Relaxed surfaces of LiLuO2 (R-3m)

Miller indices refer to the conventional cell with roughly a = 3.3 Å, c = 14.9 Å. A slab's termination, or an adsorbate's site, needn't be the most stable one. Unless it was free, the lattice is the bulk crystal's, which may come from another functional.

A (0001) slab (6 Li, 6 Lu and 12 O atoms), relaxed in r2SCAN with the first 10 atoms held:
24
Lattice="3.2633 0 0 0 5.6522 0 0 0 30.2007" pbc="T T F"
Li 0 1.884 12.607
Li 1.632 4.71 12.607
O 1.632 0.942 13.926
O 0 3.768 13.926
Lu 0 0 15.1
Lu 1.632 2.826 15.1
O 0 1.884 16.274
O 1.632 4.71 16.274
Li 1.632 0.942 17.594
Li 0 3.768 17.594
Li 0 0.159 8.055
O 1.632 4.853 8.858
O 0 1.763 9.04
Lu 0 3.728 9.972
Lu 1.632 0.938 10.251
O 1.632 2.887 11.23
O 0 5.577 11.335
O 0 0.075 18.866
O 1.632 2.765 18.97
Lu 1.632 4.714 19.95
Lu 0 1.924 20.228
O 0 3.889 21.161
O 1.632 0.799 21.343
Li 0 5.493 22.146

A (0001) slab (3 Li, 3 Lu and 6 O atoms), relaxed in r2SCAN with the first 4 atoms held:
12
Lattice="3.2633 0 0 -1.6317 2.8261 0 0 0 28.8813" pbc="T T F"
Li 0 1.884 12.607
O 1.632 0.942 13.926
Lu 0 0 15.1
O 0 1.884 16.274
Li 0 0 7.579
O 0 1.884 8.71
Lu 1.632 0.942 9.986
O 0 0 11.065
Li 1.632 0.942 17.804
O 0 0 18.881
Lu 0 1.884 20.214
O 1.632 0.942 21.118

A (10-14) slab (7 Li, 7 Lu and 14 O atoms), relaxed in r2SCAN:
28
Lattice="3.2633 0 0 0 6.2505 0 0 0 28.8565" pbc="T T F"
O 0 2.805 7.731
Lu 1.632 4.237 7.703
O 0 5.748 7.733
Li 1.632 1.366 7.868
O 1.632 4.455 9.83
Li 0 2.854 9.855
Lu 0 5.969 9.899
O 1.632 1.223 9.96
O 0 6.171 12.129
Lu 1.632 1.437 12.163
O 0 2.935 12.226
Li 1.632 4.594 12.247
Li 0 0 14.428
O 1.632 1.618 14.388
Lu 0 3.125 14.428
O 1.632 4.632 14.468
Li 1.632 1.657 16.609
O 0 3.316 16.631
O 0 0.08 16.727
Lu 1.632 4.813 16.693
O 1.632 5.028 18.896
Lu 0 0.282 18.958
O 1.632 1.796 19.026
Li 0 3.396 19.001
Li 1.632 4.884 20.989
O 0 0.502 21.124
O 0 3.445 21.126
Lu 1.632 2.013 21.154
